Relaxed surfaces of Hf4TaN4 (I4/m)

Miller indices refer to the conventional cell with roughly a = 7.0 Å, c = 4.6 Å. A slab's termination, or an adsorbate's site, needn't be the most stable one. Unless it was free, the lattice is the bulk crystal's, which may come from another functional.

A (001) slab (20 Hf, 20 N and 5 Ta atoms), relaxed in r2SCAN:
45
Lattice="7.0222 0 0 0 7.0222 0 0 0 24.1239" pbc="T T F"
N 4.901 0.705 7.439
N 0.705 2.121 7.439
N 6.317 4.901 7.439
N 2.121 6.317 7.439
Hf 2.756 1.351 7.596
Hf 5.671 2.756 7.596
Hf 1.351 4.266 7.596
Hf 4.266 5.671 7.596
Ta 0 0 7.67
Hf 4.953 0.673 9.814
N 2.84 1.411 9.77
Hf 0.673 2.069 9.814
N 5.611 2.84 9.77
Ta 3.511 3.511 9.795
N 1.411 4.182 9.77
Hf 6.349 4.953 9.814
N 4.182 5.611 9.77
Hf 2.069 6.349 9.814
Ta 0 0 12.062
N 4.903 0.69 12.062
Hf 2.818 1.423 12.062
N 0.69 2.12 12.062
Hf 5.6 2.818 12.062
Hf 1.423 4.204 12.062
N 6.333 4.903 12.062
Hf 4.204 5.6 12.062
N 2.12 6.333 12.062
Hf 4.953 0.673 14.31
Hf 0.673 2.069 14.31
Ta 3.511 3.511 14.329
Hf 6.349 4.953 14.31
Hf 2.069 6.349 14.31
N 2.84 1.411 14.354
N 5.611 2.84 14.354
N 1.411 4.182 14.354
N 4.182 5.611 14.354
Ta 0 0 16.454
Hf 2.756 1.351 16.527
Hf 5.671 2.756 16.527
Hf 1.351 4.266 16.527
Hf 4.266 5.671 16.527
N 4.901 0.705 16.685
N 0.705 2.121 16.685
N 6.317 4.901 16.685
N 2.121 6.317 16.685

A (310) slab (20 Hf, 20 N and 5 Ta atoms), relaxed in r2SCAN:
45
Lattice="4.562 0 0 2.281 11.1031 0 0 0 23.9122" pbc="T T F"
N 4.562 0.048 7.395
N 4.562 4.399 7.431
N 2.281 6.639 7.406
N 4.562 8.895 7.357
Hf 2.281 4.426 7.596
Hf 4.562 6.674 7.581
Hf 2.281 8.897 7.579
Hf 4.562 11.062 7.591
Ta 4.562 2.208 7.709
Hf 2.281 2.214 9.698
Hf 4.562 4.449 9.742
N 2.281 4.477 9.725
Hf 2.281 6.712 9.741
N 4.562 6.658 9.707
Ta 4.561 8.88 9.732
Hf 2.281 11.069 9.74
N 4.562 11.086 9.744
N 4.562 2.2 9.772
Hf 2.281 0.004 11.931
N 2.281 2.227 11.936
N 4.562 8.876 11.945
N 4.562 0.007 11.967
Hf 4.562 2.237 11.962
Ta 2.281 4.441 11.956
Hf 4.562 6.645 11.95
N 2.281 6.655 11.976
Hf 2.281 8.878 11.981
N 4.562 6.683 14.141
Ta 0.001 0.002 14.181
Hf 2.281 2.171 14.171
N 4.562 2.224 14.205
N 2.281 4.405 14.187
Hf 4.562 4.434 14.17
Hf 2.281 6.668 14.214
N 2.281 8.9 14.169
Hf 4.562 8.917 14.173
Ta 4.562 6.674 16.204
Hf 4.562 2.209 16.331
Hf 2.281 4.456 16.316
Hf 2.281 8.923 16.321
Hf 4.562 11.089 16.333
N 2.281 2.243 16.507
N 4.562 4.484 16.481
N 4.562 8.834 16.517
N 2.281 11.09 16.555
